Crystal record: LiYSTe (P3m1)

This crystal was modelled from LiLuSTe (P3m1; itself a constructed crystal) by replacing Lu by Y.

Method
The geometry is from HSE06 (our DFT code, 420 eV cutoff) under symmetry constraints. Values from r2SCAN (our DFT code), LDA+SOC (our DFT code) and the machine-learned potential MACE-MPA-0 follow a separate relaxation.

Computing times, on virtual CPUs of a shared AMD EPYC server
Method | k-points | One run
HSE06 (our DFT code) | 9×9×4 | 70 s on 2 CPUs
r2SCAN (our DFT code) | 9×9×4 | 32 s on 1 CPU
LDA+SOC (our DFT code) | 9×9×4 | 33 s on 1 CPU
rSCAN (GPAW) | 9×9×4 | not given
mBEEF (VASP) | 9×9×4 | not given
HISS (our DFT code) | 6×6×3 | 47 s on 1 CPU
MACE-MPA-0 | n/a | under 1 s on 1 CPU
One run is the wall time to compute the 4-atom cell from scratch, at fixed geometry with those k-points, plus any analysis of its bands, orbitals and charges, which differs between methods. Semilocal runs correct the energies, forces and stresses of HISS (our DFT code) for a coarse k-mesh, and a single run's time leaves them out.

The formation energy's elemental references include the S8 molecule.

Structure
{"space_group": "P3m1 (No. 156)", "abc_angstrom": [4.211, 4.211, 6.896], "angles": [90, 90, 120], "sites": [["Li", "1a", 0, 0, 0.0027], ["S", "1a", 0, 0, 0.6561], ["Te", "1c", 0.6667, 0.3333, 0.1957], ["Y", "1b", 0.3333, 0.6667, 0.4791]]}

Li has 1 S at 2.39 and 3 Te at 2.77 Å; Y has 3 S at 2.72 and 3 Te at 3.12 Å.

Properties
Property | HSE06 | r2SCAN | LDA+SOC | MACE-MPA-0
Band gap (eV) | 2.54 | 2.15 | 1.29 | n/a
Formation energy (eV/atom) | −1.789 | −1.830 | −1.634 | −1.586
Volume per atom (Å³) | 26.48 | 26.67 | 24.90 | 27.39
Bulk modulus (GPa) | n/a | n/a | n/a | 37
Harmonic-mean electron mass (m_e) | n/a | 0.891 | 0.804 | n/a
Harmonic-mean hole mass (m_e) | n/a | 0.41 | 0.31 | n/a
Shear modulus (GPa) | n/a | n/a | n/a | 17

In HSE06 the gap is indirect.

Stability
At 0 K, HSE06 finds no imaginary vibration at the zone centre.